Relaxed structures: P63/mmc NiSb(10-10) on Cmcm Ta3N5(001)

2 cells of NiSb(10-10) on 2 of Ta3N5(001), with [1-210] along [100]; the film is strained by +0.4% and −1.0% in the plane and +0.4% along its normal. The learned potential PET-MAD placed the film on the substrate, for up to three pairs of terminations. DFT then relaxed up to 6 Å on each side of the interface, with the rest of the substrate held and the rest of the film rigid, and the same atoms of each slab alone.

The interface (50 N, 16 Ni, 16 Sb and 30 Ta atoms), relaxed in r2SCAN+rVV10:
112
Lattice="3.874 0 0 0 10.2404 0 0 0 51.2" pbc="T T F"
N 1.934 2.02 6.551
N 3.871 7.14 6.551
Ta 3.871 1.461 6.816
Ta 1.934 6.581 6.816
N 1.935 4.817 7.273
N 3.872 9.937 7.273
Ta 1.936 3.241 8.376
Ta 3.873 8.361 8.376
N 3.873 2.507 8.486
N 1.936 7.627 8.486
N 1.939 4.658 9.884
N 0.002 9.778 9.884
N 1.937 1.987 10.287
N 3.873 7.107 10.287
Ta 0.002 1.381 10.485
Ta 1.94 6.501 10.485
Ta 1.937 3.752 11.698
Ta 0 8.872 11.698
N 0 3.158 11.838
N 1.937 8.278 11.838
N 0 0.482 12.305
N 1.937 5.602 12.305
Ta 0 2.016 13.649
N 1.937 2.694 13.649
Ta 1.937 7.136 13.649
N 0 7.814 13.649
N 0 0.482 14.993
N 1.937 5.602 14.993
N 0 3.158 15.46
N 1.937 8.278 15.46
Ta 1.937 3.752 15.6
Ta 0 8.872 15.6
Ta 0 1.369 16.834
Ta 1.937 6.489 16.834
N 1.937 1.963 16.974
N 0 7.083 16.974
N 1.937 4.639 17.441
N 0 9.759 17.441
N 0 2.426 18.785
Ta 1.937 3.104 18.785
N 1.937 7.547 18.785
Ta 0 8.224 18.785
N 1.937 4.639 20.129
N 0 9.759 20.129
N 1.937 1.963 20.596
N 0 7.083 20.596
Ta 0 1.369 20.736
Ta 1.937 6.489 20.736
Ta 1.937 3.752 21.97
Ta 0 8.872 21.97
N 0 3.158 22.11
N 1.937 8.278 22.11
N 0 0.482 22.577
N 1.937 5.602 22.577
Ta 0 2.016 23.921
N 1.937 2.694 23.921
Ta 1.937 7.136 23.921
N 0 7.814 23.921
N 0 0.482 25.265
N 1.937 5.602 25.265
N 0 3.158 25.733
N 1.937 8.278 25.733
Ta 1.937 3.752 25.872
Ta 0 8.872 25.872
Ta 0 1.38 27.083
Ta 1.937 6.49 27.099
N 1.937 1.961 27.245
N 0 7.096 27.266
N 1.937 4.64 27.676
N 0 9.774 27.729
N 3.874 2.415 29.079
Ta 1.937 3.144 29.1
N 1.937 7.565 29.079
Ta 0 8.264 29.081
N 1.936 4.748 30.228
N 3.873 9.806 30.483
Ta 3.873 1.447 30.893
N 1.936 2.043 30.867
Ta 1.936 6.436 30.906
N 3.874 7.113 30.891
Sb 3.873 8.844 32.413
Sb 0 4.071 32.482
Ni 1.936 2.174 32.78
Ni 1.936 7.678 33.481
Ni 1.936 10.131 33.536
Ni 1.936 5.201 33.585
Sb 3.873 1.355 34.425
Sb 3.873 6.438 34.66
Sb 1.936 3.908 35.754
Sb 1.936 8.998 35.773
Ni 3.873 2.589 36.772
Ni 3.873 0.048 36.878
Ni 3.873 5.156 36.93
Ni 3.873 7.721 36.915
Sb 1.936 1.317 38.025
Sb 1.936 6.438 38.025
Sb 3.873 3.877 39.141
Sb 3.873 8.998 39.141
Ni 1.936 0.029 40.274
Ni 1.936 2.606 40.273
Ni 1.936 5.15 40.274
Ni 1.936 7.726 40.273
Sb 3.873 1.317 41.36
Sb 3.873 6.438 41.36
Sb 1.935 3.877 42.618
Sb 1.935 8.997 42.618
Ni 3.872 0.07 43.556
Ni 3.873 2.563 43.558
Ni 3.872 5.19 43.556
Ni 3.873 7.683 43.558
Sb 1.938 1.316 44.736
Sb 1.938 6.436 44.736

The strained slab of P63/mmc NiSb(10-10) alone (16 Ni and 16 Sb atoms), relaxed in r2SCAN+rVV10:
32
Lattice="3.874 0 0 0 10.2404 0 0 0 25.6" pbc="T T F"
Sb 3.872 3.887 6.642
Sb 3.872 9.007 6.641
Ni 1.935 0.012 7.804
Ni 1.935 2.642 7.804
Ni 1.935 5.132 7.804
Ni 1.935 7.762 7.804
Sb 3.872 1.327 8.739
Sb 3.872 6.447 8.739
Sb 1.935 3.887 10.019
Sb 1.935 9.007 10.019
Ni 3.872 0.054 11.103
Ni 3.872 2.599 11.103
Ni 3.872 5.174 11.103
Ni 3.872 7.72 11.103
Sb 1.935 1.327 12.241
Sb 1.935 6.447 12.241
Sb 3.872 3.887 13.358
Sb 3.872 9.007 13.358
Ni 1.935 0.039 14.49
Ni 1.935 2.615 14.489
Ni 1.935 5.159 14.49
Ni 1.935 7.735 14.489
Sb 3.872 1.327 15.576
Sb 3.872 6.447 15.576
Sb 1.934 3.886 16.834
Sb 1.934 9.006 16.834
Ni 3.871 0.079 17.772
Ni 3.872 2.572 17.774
Ni 3.871 5.199 17.772
Ni 3.872 7.693 17.774
Sb 1.937 1.326 18.953
Sb 1.937 6.446 18.953
